Relaxed structures: P-31m SrSb2O6(10-12) on Pm-3m SrTiO3(100)

1 cell of SrSb2O6(10-12) on 4 of SrTiO3(100), with [1-210] along [011]; the film is strained by +4.4% and +4.1% in the plane and −3.6% along its normal. The learned potential PET-MAD placed the film on the substrate, for up to three pairs of terminations. DFT then relaxed up to 6 Å on each side of the interface, with the rest of the substrate held and the rest of the film rigid, and the same atoms of each slab alone.

The interface (108 O, 16 Sb, 28 Sr and 20 Ti atoms), relaxed in r2SCAN+rVV10:
172
Lattice="3.902 3.902 0 -7.804 7.804 0 0 0 50.4" pbc="T T F"
O 1.948 1.948 6.976
O -1.954 5.85 6.976
O 1.948 5.85 6.976
O -1.954 9.752 6.976
Sr -3.898 3.904 7.185
Sr 0.004 3.904 7.185
Sr -7.8 7.806 7.185
Sr -3.898 7.806 7.185
O -0.001 1.949 8.922
Ti -1.95 1.952 8.877
Ti 1.952 1.952 8.877
O -1.952 3.9 8.921
O 1.95 3.9 8.921
Ti -5.852 5.854 8.877
O -3.903 5.851 8.922
Ti -1.95 5.854 8.877
O -0.001 5.851 8.922
O -5.854 7.802 8.921
O -1.952 7.802 8.921
O -3.903 9.753 8.922
Sr 0.002 0.001 10.93
O 1.95 1.949 10.888
Sr -3.9 3.903 10.93
Sr 0.002 3.903 10.93
O -1.952 5.851 10.888
O 1.95 5.851 10.888
Sr -3.9 7.805 10.93
O -1.952 9.753 10.888
Ti -1.951 1.951 12.823
O 0 1.951 12.823
Ti 1.951 1.951 12.823
O -1.951 3.902 12.823
O 1.951 3.902 12.823
Ti -5.853 5.853 12.823
O -3.902 5.853 12.823
Ti -1.951 5.853 12.823
O 0 5.853 12.823
O -5.853 7.804 12.823
O -1.951 7.804 12.823
O -3.902 9.755 12.823
Sr 0 0 14.774
O -1.951 1.951 14.774
O 1.951 1.951 14.774
Sr -3.902 3.902 14.774
Sr 0 3.902 14.774
O -5.853 5.853 14.774
O -1.951 5.853 14.774
Sr -3.902 7.804 14.774
Ti -1.951 1.951 16.725
O 0 1.951 16.725
Ti 1.951 1.951 16.725
O -1.951 3.902 16.725
O 1.951 3.902 16.725
Ti -5.853 5.853 16.725
O -3.902 5.853 16.725
Ti -1.951 5.853 16.725
O 0 5.853 16.725
O -5.853 7.804 16.725
O -1.951 7.804 16.725
O -3.902 9.755 16.725
Sr 0 0 18.676
O -1.951 1.951 18.676
O 1.951 1.951 18.676
Sr -3.902 3.902 18.676
Sr 0 3.902 18.676
O -5.853 5.853 18.676
O -1.951 5.853 18.676
Sr -3.902 7.804 18.676
O -3.908 5.926 20.53
Ti 1.934 1.933 20.646
O 0.018 2.021 20.592
O -2.014 3.91 20.611
O 2.027 3.907 20.629
Ti 1.939 5.812 20.617
O -5.892 7.813 20.615
O -1.89 7.826 20.62
Ti -1.956 9.738 20.559
Ti -1.995 5.814 20.653
O 0 5.795 20.696
O -3.877 9.717 20.685
O -1.839 1.989 22.546
Sr -0.03 7.728 22.532
O 1.908 1.923 22.605
Sr -0.05 3.811 22.63
O -5.676 5.891 22.565
O -2.151 5.894 22.577
Sr -3.885 7.785 22.597
Sr 0.035 0.06 22.668
O -0.085 5.82 24.248
O -2.083 3.952 24.348
O 1.947 3.948 24.375
Ti 1.695 5.77 24.413
Ti -1.855 9.642 24.352
O -3.797 9.819 24.443
O -1.911 7.85 24.45
Ti -5.612 9.753 24.545
O -0.016 1.993 24.647
Ti -2.05 5.734 24.572
O -5.785 7.86 24.601
O -3.925 6.001 24.793
O -1.987 2.185 26.37
O 1.925 2.058 26.511
Sb 0.003 1.789 26.571
O -1.596 5.45 26.651
Sr -5.114 7.49 27.075
O -4.083 4.139 27.205
O 0.028 0.137 27.395
Sb -2.198 3.76 27.636
O -0.267 3.218 27.883
O -2.868 7.572 28.088
Sb -1.095 6.647 28.28
O 0.826 6.251 28.785
Sr 2.033 3.654 28.958
O -6.134 6.314 29.009
O -1.873 5.019 29.135
O -4.922 8.93 29.448
Sb -2.96 8.524 29.842
O -1.196 7.644 30.021
O 0.137 0.566 30.372
Sb -5.856 7.497 30.589
O -3.917 7.083 30.897
O 0.708 3.336 31.202
Sr -2.924 4.559 31.318
O -2.624 9.67 31.42
O -1.949 2.105 31.764
Sb -0.001 1.625 32.059
O -5.992 8.546 32.274
O -0.817 5.423 32.586
Sb 0.998 4.542 32.798
O 2.946 4.062 33.095
O -4.181 4.301 33.439
Sr -3.883 9.42 33.543
O 0.32 2.824 33.645
O -2.908 6.966 33.99
Sb -0.96 6.486 34.285
O 0.854 5.603 34.499
O -5.677 6.381 34.812
Sb -3.862 5.5 35.024
O -1.915 5.021 35.321
O -5.139 9.161 35.665
Sr -0.939 2.574 35.769
O -0.639 7.685 35.871
O 0.036 0.12 36.216
Sb -5.82 7.444 36.511
O -4.007 6.561 36.725
O 1.168 3.438 37.037
Sb -4.821 10.361 37.25
O -2.873 9.881 37.546
O -2.196 2.316 37.89
Sr -1.898 7.435 37.995
O -5.499 8.643 38.097
O -0.919 4.933 38.456
Sb 1.032 4.48 38.73
O 2.846 3.612 38.943
O -3.676 4.261 39.343
Sb -1.853 3.459 39.498
O 0.106 3.063 39.866
O -3.117 6.933 40.157
Sr -6.668 8.137 40.181
O 1.384 5.626 40.331
O -1.877 9.577 40.714
Sb -3.846 5.265 41.09
O -4.601 9.077 41.243
O -2.002 4.373 41.278
Sb -2.827 8.112 41.771
O -0.869 7.643 42.069
O 0.041 0.291 42.246
Sr 0.154 4.972 42.269
O -3.506 6.452 42.63
Sb -4.651 10.39 42.702
O 1.425 3.068 43.206
O -3.232 9.236 43.406

The strained slab of P-31m SrSb2O6(10-12) alone (48 O, 16 Sb and 8 Sr atoms), relaxed in r2SCAN+rVV10:
72
Lattice="3.902 3.902 0 -7.804 7.804 0 0 0 30.72" pbc="T T F"
O -1.623 2.794 6.624
O -6.298 8.974 6.806
Sb -0.215 1.634 7.327
O -1.346 5.563 7.401
Sr -5.015 7.073 7.738
O 2.901 3.937 7.792
O -3.978 4.362 7.952
Sb -2.026 3.909 8.261
O -2.845 7.636 8.744
O -0.262 2.937 8.794
Sb -1.004 6.75 8.936
O 0.923 6.342 9.312
O -6.233 6.381 9.687
Sr 1.801 3.901 9.852
O -1.729 5.082 9.868
O -4.954 8.936 10.149
Sb -2.995 8.549 10.519
O -1.179 7.744 10.682
O 0.113 0.598 11.075
Sb -5.88 7.526 11.285
O -3.932 7.081 11.567
O 0.631 3.368 11.933
Sr -2.951 4.58 12.02
O -2.651 9.691 12.122
O -1.976 2.127 12.466
Sb -0.028 1.647 12.762
O -6.018 8.567 12.976
O -0.843 5.444 13.288
Sb 0.972 4.563 13.5
O 2.919 4.083 13.797
O -4.208 4.322 14.141
Sr -3.909 9.441 14.245
O 0.293 2.846 14.348
O -2.935 6.987 14.692
Sb -0.987 6.507 14.987
O 0.827 5.624 15.202
O -5.704 6.402 15.514
Sb -3.889 5.522 15.726
O -1.941 5.042 16.023
O -5.166 9.182 16.367
Sr -0.966 2.595 16.471
O -0.665 7.706 16.573
O 0.009 0.142 16.918
Sb -5.847 7.466 17.213
O -4.033 6.582 17.427
O 1.142 3.459 17.739
Sb -4.847 10.382 17.952
O -2.9 9.902 18.248
O -2.223 2.337 18.593
Sr -1.924 7.456 18.697
O -5.526 8.665 18.799
O -0.946 4.955 19.158
Sb 1.005 4.501 19.432
O 2.82 3.633 19.645
O -3.703 4.282 20.045
Sb -1.88 3.48 20.2
O 0.08 3.084 20.568
O -3.143 6.955 20.859
Sr -6.695 8.159 20.883
O 1.357 5.647 21.034
O -1.904 9.598 21.416
Sb -3.873 5.286 21.792
O -4.628 9.098 21.945
O -2.028 4.394 21.98
Sb -2.854 8.133 22.473
O -0.896 7.665 22.771
O 0.014 0.312 22.948
Sr 0.127 4.994 22.971
O -3.533 6.474 23.332
Sb -4.677 10.411 23.404
O 1.398 3.089 23.908
O -3.259 9.257 24.108

The interface (108 O, 16 Sb, 28 Sr and 20 Ti atoms), relaxed in r2SCAN+rVV10:
172
Lattice="3.902 3.902 0 -7.804 7.804 0 0 0 50.4" pbc="T T F"
O 0.046 1.979 6.89
O -1.913 3.936 6.884
O 1.989 3.936 6.884
O -3.856 5.881 6.89
O 0.046 5.881 6.89
O -5.815 7.838 6.884
O -1.913 7.838 6.884
O -3.856 9.783 6.89
Ti 1.89 1.905 6.978
Ti -2.012 5.807 6.978
Ti 1.89 5.807 6.978
Ti -2.012 9.709 6.978
Sr -0.035 3.886 8.718
Sr 3.867 3.886 8.718
Sr -3.937 7.788 8.718
Sr -0.035 7.788 8.718
O -1.932 1.957 8.818
O -5.834 5.859 8.818
O -1.932 5.859 8.818
O -5.834 9.761 8.818
Ti 1.908 1.948 10.786
O 0.022 1.952 10.768
O -1.923 3.902 10.769
O 1.979 3.902 10.769
Ti -1.994 5.85 10.786
Ti 1.908 5.85 10.786
O -3.88 5.854 10.768
O 0.022 5.854 10.768
O -5.825 7.804 10.769
O -1.923 7.804 10.769
O -3.88 9.755 10.768
Ti -1.994 9.752 10.786
Sr 0 0 12.708
O -1.951 1.951 12.708
O 1.951 1.951 12.708
Sr -3.902 3.902 12.708
Sr 0 3.902 12.708
O -5.853 5.853 12.708
O -1.951 5.853 12.708
Sr -3.902 7.804 12.708
Ti -1.951 1.951 14.659
O 0 1.951 14.659
Ti 1.951 1.951 14.659
O -1.951 3.902 14.659
O 1.951 3.902 14.659
Ti -5.853 5.853 14.659
O -3.902 5.853 14.659
Ti -1.951 5.853 14.659
O 0 5.853 14.659
O -5.853 7.804 14.659
O -1.951 7.804 14.659
O -3.902 9.755 14.659
Sr 0 0 16.61
O -1.951 1.951 16.61
O 1.951 1.951 16.61
Sr -3.902 3.902 16.61
Sr 0 3.902 16.61
O -5.853 5.853 16.61
O -1.951 5.853 16.61
Sr -3.902 7.804 16.61
Ti -1.951 1.951 18.561
O 0 1.951 18.561
Ti 1.951 1.951 18.561
O -1.951 3.902 18.561
O 1.951 3.902 18.561
Ti -5.853 5.853 18.561
O -3.902 5.853 18.561
Ti -1.951 5.853 18.561
O 0 5.853 18.561
O -5.853 7.804 18.561
O -1.951 7.804 18.561
O -3.902 9.755 18.561
O -1.916 1.918 20.504
Sr -3.908 3.91 20.478
Sr -0.034 3.95 20.494
O -1.949 5.84 20.488
O -5.878 5.885 20.479
Sr -3.867 7.777 20.465
Sr -3.9 11.7 20.491
O 1.922 1.961 20.551
Ti 1.937 1.956 22.4
O -3.888 5.829 22.37
O -0.035 5.906 22.421
O -1.977 7.8 22.39
O -1.916 3.925 22.462
Ti -5.84 5.879 22.536
Ti -1.963 5.875 22.471
O -5.825 7.831 22.508
O -3.919 9.81 22.49
O 0.026 1.901 22.603
Ti -1.951 1.97 22.555
O 1.893 3.862 22.562
Sr -3.835 7.839 24.179
Sr 0.006 7.788 24.218
O -5.705 5.747 24.346
O 1.792 5.901 24.34
Sr 3.78 3.896 24.388
Sr -0.067 4.044 24.367
O -2.054 5.92 24.503
O -5.584 9.645 24.685
O 0.166 2.362 26.157
Sb -5.887 9.076 26.53
O -4.175 8.254 26.664
O -7.021 7.592 26.769
O 0.577 5.021 26.878
Sr -2.783 6.271 27.098
O -1.983 3.807 27.43
Sb -0.026 3.335 27.811
O 1.824 2.476 28.094
O -0.783 7.136 28.17
Sb 1.013 6.207 28.415
O -0.973 1.889 28.835
O -4.188 5.893 29.082
Sr -3.782 10.984 29.096
O 0.304 4.548 29.346
O -2.883 8.518 29.626
Sb -0.947 8.078 29.938
O -3.054 3.324 30.13
O -5.635 7.924 30.459
Sb -3.829 7.055 30.675
O -1.887 6.583 30.937
O 2.73 2.886 31.309
Sr -0.894 4.108 31.418
O -4.495 5.316 31.52
O 0.081 1.654 31.864
Sb -5.775 8.978 32.16
O -3.961 8.095 32.374
O 1.214 4.971 32.686
Sb 3.029 4.09 32.898
O -6.73 7.513 33.195
O -2.15 3.849 33.539
Sr -1.852 8.968 33.643
O 2.35 2.373 33.746
O -0.877 6.514 34.09
Sb 1.071 6.035 34.385
O -1.018 1.249 34.6
O -3.646 5.93 34.912
Sb -1.832 5.049 35.124
O 0.116 4.569 35.421
O -3.109 8.71 35.765
Sr 1.091 2.123 35.869
O -2.51 3.332 35.971
O -5.738 7.473 36.316
Sb -3.79 6.993 36.611
O -1.976 6.11 36.825
O -4.605 10.79 37.137
Sb -2.79 9.909 37.35
O -4.745 5.528 37.646
O -0.165 1.864 37.99
Sr 0.133 6.983 38.095
O -3.469 8.192 38.197
O 1.112 4.482 38.556
Sb 3.063 4.028 38.83
O -6.829 7.063 39.043
O -1.645 3.81 39.443
Sb 0.177 3.008 39.598
O 2.137 2.612 39.966
O -1.086 6.482 40.257
Sr -4.638 7.686 40.281
O -0.488 1.273 40.431
O -3.749 5.224 40.813
Sb -1.816 4.814 41.19
O -2.571 8.625 41.343
O 0.029 3.922 41.378
Sb -0.797 7.66 41.871
O -2.741 3.29 42.169
O -5.733 7.644 42.346
Sr 2.184 4.521 42.369
O -1.476 6.001 42.73
Sb -2.62 9.938 42.802
O -4.348 10.42 43.306
O -1.202 8.785 43.506
